Relaxed structures: ZnTe/Zn0.5Mg0.5Te on MgSe0.6875Te0.3125(001)

Each layer is strained to the substrate's lattice, and an alloy is one quasirandom cell.

A superlattice of the two layers (Mg12Te48Zn36), relaxed in r2SCAN:
96
Lattice="8.621 0 0 0 8.621 0 0 0 37.6741" pbc="T T T"
Zn 0.014 0.02 0.731
Zn 4.292 0.019 0.725
Zn 0.018 4.291 0.722
Zn 4.297 4.296 0.703
Te 6.463 0.004 2.233
Te 6.462 4.306 2.222
Te 2.155 0.017 2.265
Te 2.163 4.291 2.254
Zn 2.157 2.156 3.798
Zn 6.464 2.156 3.76
Zn 2.157 6.464 3.759
Zn 6.465 6.464 3.752
Te 4.32 2.158 5.299
Te 8.613 2.158 5.297
Te -0.001 6.466 5.281
Te 4.315 6.466 5.283
Zn 0.002 4.317 6.814
Zn 4.319 4.317 6.815
Zn 0.002 8.618 6.813
Zn 4.319 8.618 6.814
Te 2.161 0.001 8.335
Te 6.47 0 8.339
Te 2.16 4.313 8.334
Te 6.47 4.314 8.338
Zn 2.159 2.158 9.859
Zn 6.466 2.158 9.86
Zn 2.159 6.466 9.859
Zn 6.466 6.466 9.86
Te 0.002 2.162 11.378
Te 4.314 2.166 11.387
Te 0.002 6.471 11.373
Te 4.315 6.465 11.384
Zn 0.004 0.004 12.893
Zn 4.319 0.003 12.896
Zn 0.005 4.321 12.895
Zn 4.321 4.319 12.922
Te 6.474 0 14.417
Te 2.147 4.321 14.429
Te 6.489 4.32 14.44
Te 2.159 8.617 14.406
Zn 2.147 2.148 15.922
Zn 6.488 2.149 15.942
Zn 2.145 6.479 15.954
Zn 6.485 6.481 15.963
Te 4.304 2.168 17.422
Te 0.02 2.104 17.485
Te 0.008 6.532 17.515
Te 4.311 6.466 17.455
Zn 0.025 0.024 19.109
Mg 4.299 0.022 19.131
Mg 0.012 4.304 19.152
Mg 4.284 4.302 19.155
Te 6.552 0.049 20.711
Te 6.462 4.237 20.822
Te 2.076 8.62 20.777
Te 2.144 4.318 20.89
Zn 2.125 2.119 22.356
Zn 6.513 2.103 22.359
Zn 2.106 6.507 22.374
Mg 6.487 6.488 22.384
Te 4.314 2.076 23.835
Te 0.01 2.149 23.937
Te 4.22 6.533 23.937
Te 0.069 6.466 24.031
Zn 0.027 0.028 25.509
Zn 4.277 0.03 25.485
Zn 0.032 4.278 25.511
Mg 4.272 4.271 25.507
Te 6.459 0 26.979
Te 2.154 0.06 27.07
Te 6.536 4.312 27.069
Te 2.075 4.229 27.171
Zn 2.103 2.103 28.73
Mg 6.492 2.123 28.727
Mg 6.505 6.498 28.738
Mg 2.123 6.488 28.755
Te 4.226 2.157 30.29
Te 0.066 2.072 30.408
Te 4.317 6.465 30.398
Te 0.001 6.543 30.509
Mg 4.281 0.039 32.043
Zn 0.037 0.033 32.093
Mg 0.027 4.277 32.074
Mg 4.263 4.276 32.052
Te 6.524 0.079 33.644
Te 6.45 4.216 33.71
Te 2.103 0.003 33.751
Te 2.152 4.312 33.819
Zn 2.148 2.139 35.316
Zn 6.477 2.125 35.308
Zn 2.139 6.486 35.32
Mg 6.472 6.474 35.264
Te 4.312 2.143 36.834
Te -0.001 2.15 36.851
Te 0.05 6.47 36.912
Te 4.251 6.478 36.891
